Relaxed structures: R-3m RbTmO2(0001) on P63/mmc MoTe2(0001)

2 cells of RbTmO2(0001) on 2 of MoTe2(0001), with [11-20] along [11-20]; the film is strained by +4.2% and +4.2% in the plane and −2.7% along its normal. The learned potential PET-MAD placed the film on the substrate, for up to three pairs of terminations. DFT then relaxed up to 6 Å on each side of the interface, with the rest of the substrate held and the rest of the film rigid, and the same atoms of each slab alone.

The interface (8 Mo, 12 O, 6 Rb, 16 Te and 6 Tm atoms), relaxed in r2SCAN+rVV10:
48
Lattice="3.5458 0 0 0 6.1415 0 0 0 60.48" pbc="T T F"
Te 1.768 1.024 6.811
Te 3.541 4.094 6.811
Mo 3.539 2.048 8.6
Mo 1.766 5.119 8.6
Te 1.767 1.024 10.394
Te 3.54 4.094 10.394
Te 0 2.047 13.872
Te 1.773 5.118 13.872
Mo 1.773 1.024 15.667
Mo 0 4.094 15.667
Te 0 2.047 17.463
Te 1.773 5.118 17.463
Te 1.773 1.024 20.992
Te 0 4.094 20.992
Mo 0 2.047 22.787
Mo 1.773 5.118 22.787
Te 1.773 1.024 24.582
Te 0 4.094 24.582
Te 0.005 2.052 28.081
Te 1.778 5.125 28.09
Mo 1.778 1.04 29.885
Mo 0.005 4.089 29.883
Te 0.005 2.05 31.678
Te 1.778 5.127 31.661
Rb 0.011 4.138 35.087
O 1.782 3.068 36.941
O 0.009 6.003 37.051
Tm 0.009 1.942 37.956
Tm 1.782 5.051 38.078
O 1.782 0.982 39.086
O 0.009 3.988 39.145
Rb 1.782 2.993 41.18
Rb 0.009 6.064 41.18
O 0.008 1.969 43.257
O 1.781 5.039 43.257
Tm 1.781 0.946 44.324
Tm 0.008 4.016 44.324
O 1.782 2.992 45.391
O 0.009 6.063 45.391
Rb 0.009 1.969 47.468
Rb 1.782 5.04 47.468
O 0.004 4.042 49.507
O 1.777 0.902 49.558
Tm 1.778 2.973 50.604
Tm 0.003 6.077 50.745
O 0.007 2.02 51.705
O 1.78 4.957 51.82
Rb 0.007 3.868 53.636

The strained slab of R-3m RbTmO2(0001) alone (12 O, 6 Rb and 6 Tm atoms), relaxed in r2SCAN+rVV10:
24
Lattice="3.5458 0 0 0 6.1415 0 0 0 32" pbc="T T F"
Rb 0.006 4.136 6.826
O 1.778 3.068 8.571
O 0.005 6 8.694
Tm 0.005 1.935 9.629
Tm 1.778 5.051 9.755
O 1.778 0.98 10.74
O 0.005 3.98 10.796
Rb 1.779 2.987 12.857
Rb 0.007 6.058 12.857
O 0.006 1.962 14.934
O 1.779 5.033 14.934
Tm 1.779 0.939 16.001
Tm 0.006 4.01 16.001
O 1.78 2.986 17.067
O 0.007 6.057 17.067
Rb 0.007 1.963 19.145
Rb 1.779 5.034 19.145
O 1.775 0.896 21.235
O 0.002 4.036 21.184
Tm 1.776 2.967 22.281
Tm 0.001 6.071 22.422
O 0.004 2.014 23.382
O 1.778 4.951 23.497
Rb 0.005 3.862 25.313
